Relaxed structures from a DFT study of the gas-phase oxidative addition Rh(C2H4)Cp + SiH2Cl2 → Rh(SiH2Cl)(C2H4)CpCl

They can include metastable forms and fragments. Learned potentials proposed many of the starting structures.

A free molecule (7 C, 2 Cl, 11 H, 1 Rh and 1 Si atoms, singlet), relaxed in ωB97X-D3(BJ):
22
pbc="F F F"
Rh 0.092 0.03 -0.364
C -1.197 -1.366 -1.337
H -1.212 -1.149 -2.408
H -0.871 -2.371 -1.055
C -1.978 -0.606 -0.457
H -2.266 -0.997 0.522
H -2.653 0.149 -0.868
C 1.082 0.28 1.579
H 0.659 0.901 2.366
C 1.954 0.706 0.534
H 2.334 1.715 0.383
C 2.307 -0.452 -0.258
H 2.95 -0.441 -1.138
C 1.618 -1.561 0.255
H 1.646 -2.576 -0.139
C 0.797 -1.102 1.355
H 0.149 -1.725 1.973
Cl 0.056 1.336 -2.302
Si -1.09 1.966 0.045
H -0.147 3.096 0.204
H -2.22 2.33 -0.826
Cl -2.009 1.837 1.938

An intermediate (7 C, 2 Cl, 11 H, 1 Rh and 1 Si atoms, singlet), relaxed in ωB97X-D3(BJ):
22
pbc="F F F"
Rh -0.179 -0.32 0.122
C -2.002 -1.02 -0.628
H -2.83 -0.673 0
H -1.992 -2.1 -0.807
C -1.411 -0.146 -1.572
H -1.783 0.877 -1.69
H -0.97 -0.566 -2.482
C 1.312 0.536 1.535
H 2.379 0.319 1.501
C 0.355 -0.159 2.369
H 0.576 -1.003 3.021
C -0.901 0.416 2.146
H -1.846 0.104 2.59
C -0.741 1.46 1.15
H -1.535 2.117 0.793
C 0.658 1.601 0.863
H 1.117 2.349 0.218
Cl 0.955 -2.207 -0.856
Si 1.85 -0.535 -1.748
H 2.723 0.192 -0.821
H 1.043 0.236 -2.698
Cl 3.221 -1.477 -3.008
